Relaxed surfaces of GeAl4O8 (F-43m)

Miller indices refer to the conventional cell with roughly a = 8.0 Å. A slab's termination, or an adsorbate's site, needn't be the most stable one. Unless it was free, the lattice is the bulk crystal's, which may come from another functional.

A (100) slab (12 Al, 3 Ge and 24 O atoms), relaxed in r2SCAN:
39
Lattice="5.604 0 0 0 5.604 0 0 0 23.9433" pbc="T T F"
O 0 1.521 7.019
O 0 4.083 7.019
O 2.802 1.567 7.061
O 2.802 4.037 7.061
Al 1.435 2.802 7.194
Al 4.169 2.802 7.194
Ge 0 0 7.966
Al 2.802 1.486 8.94
Al 2.802 4.118 8.94
O 1.497 0 9.043
O 4.107 0 9.043
O 1.55 2.802 8.966
O 4.054 2.802 8.966
O 2.802 1.311 10.933
O 2.802 4.293 10.933
Al 1.299 0 11.054
Al 4.305 0 11.054
O 0 1.272 11.067
O 0 4.332 11.067
Ge 2.802 2.802 11.972
O 1.272 0 12.876
O 4.332 0 12.876
Al 0 1.299 12.889
Al 0 4.305 12.889
O 1.311 2.802 13.01
O 4.293 2.802 13.01
O 0 1.497 14.901
O 0 4.107 14.901
O 2.802 1.55 14.977
Al 1.486 2.802 15.003
Al 4.118 2.802 15.003
O 2.802 4.054 14.977
Ge 0 0 15.977
Al 2.802 1.435 16.75
Al 2.802 4.169 16.75
O 1.521 0 16.924
O 4.083 0 16.924
O 1.567 2.802 16.882
O 4.037 2.802 16.882

A (311) slab (20 Al, 5 Ge and 40 O atoms), relaxed in r2SCAN with the first 26 atoms held:
65
Lattice="5.604 0 0 -2.802 9.2931 0 0 0 26.3735" pbc="T T F"
Al 2.802 0.968 11.137
O 1.528 2.15 11.676
O 4.076 2.15 11.676
O 0 6.858 11.739
O 2.802 6.835 11.892
Ge 0 5.069 12.055
Al 2.802 3.318 12.245
Al -1.503 7.995 12.42
Al 1.503 7.995 12.42
O 0 9.243 12.863
O 1.484 4.622 13.004
O 4.12 4.622 13.004
O 2.802 9.141 12.978
Al 2.802 6.037 13.527
O 2.802 2.634 14.129
O -1.528 7.219 14.065
O 1.528 7.219 14.065
O 0 2.611 14.281
Ge 2.802 0.845 14.445
Al 2.802 8.387 14.634
Al 1.299 3.771 14.809
Al 4.305 3.771 14.809
O 2.802 5.019 15.253
O 1.318 0.398 15.394
O 4.286 0.398 15.394
O 0 4.916 15.368
O 0 6.143 7.039
O 2.802 6.147 7.262
Al -1.371 7.188 7.685
Al 1.371 7.188 7.685
O 0 8.26 8.248
O 2.802 8.411 8.174
O 1.418 3.927 8.425
O 4.186 3.927 8.425
Al 0 5.006 8.489
Ge 2.802 5.061 8.867
O -1.293 6.292 9.315
O 1.293 6.292 9.315
O 0 1.726 9.44
O 2.802 1.723 9.502
Ge 0 0.008 9.694
Al 1.422 2.83 9.94
Al 4.182 2.83 9.94
Al 0 7.523 9.926
O 2.802 4.13 10.532
O 0 4.153 10.567
O -1.306 8.798 10.636
O 1.306 8.798 10.636
Al 0 1.808 16.016
O 1.269 3.036 16.514
O 4.335 3.036 16.514
O 2.802 7.642 16.556
O 0 7.857 16.742
Ge 2.802 5.864 16.857
Al 0 4.248 16.988
Al -1.387 8.931 17.243
Al 1.387 8.931 17.243
O 0 0.684 17.499
O -1.28 5.481 17.742
O 1.28 5.481 17.742
O 2.802 0.715 18.045
Al 0 6.775 18.133
O -1.287 7.897 19.002
O 1.287 7.897 19.002
Al 0 8.956 19.385
